Relaxed crystal structures

Fe3Al (P4/mmm), relaxed in r2SCAN:
{"group": "P4/mmm", "cell": {"a": 3.02, "c": 5.355}, "sites": [["Al", "1a", 0, 0, 0], ["Fe", "1b", 0, 0, 0.5], ["Fe", "2h", 0.5, 0.5, 0.2613]]}

Fe3Al2 (Pmmm), relaxed in r2SCAN:
{"group": "Pmmm", "cell": {"a": 2.799, "b": 13.282, "c": 3.34}, "sites": [["Fe", "1a", 0, 0, 0], ["Fe", "1h", 0.5, 0.5, 0.5], ["Fe", "2p", 0.5, 0.0959, 0.5], ["Fe", "2p", 0.5, 0.2986, 0.5], ["Al", "2m", 0, 0.1974, 0], ["Al", "2m", 0, 0.3993, 0]]}

MnFe4Al (Pmma), relaxed in r2SCAN:
{"group": "Pmma", "cell": {"a": 4.149, "b": 4.131, "c": 8.622}, "sites": [["Al", "2e", 0.25, 0, 0.1029], ["Mn", "2f", 0.25, 0.5, 0.9114], ["Fe", "2e", 0.25, 0, 0.735], ["Fe", "2f", 0.25, 0.5, 0.2665], ["Fe", "2e", 0.25, 0, 0.4178], ["Fe", "2f", 0.25, 0.5, 0.5837]]}

MnFe2Al2 (Cmmm), relaxed in r2SCAN:
{"group": "Cmmm", "cell": {"a": 19.087, "b": 3.715, "c": 3.693}, "sites": [["Al", "2a", 0, 0, 0], ["Al", "2c", 0.5, 0, 0.5], ["Fe", "4g", 0.4029, 0, 0], ["Fe", "4h", 0.0976, 0, 0.5], ["Al", "4g", 0.1937, 0, 0], ["Mn", "4h", 0.3014, 0, 0.5]]}

Mn2FeAl (Pmma), relaxed in r2SCAN:
{"group": "Pmma", "cell": {"a": 3.822, "b": 3.746, "c": 7.412}, "sites": [["Al", "2e", 0.25, 0, 0.1288], ["Fe", "2f", 0.25, 0.5, 0.8771], ["Mn", "2e", 0.25, 0, 0.6229], ["Mn", "2f", 0.25, 0.5, 0.3697]]}
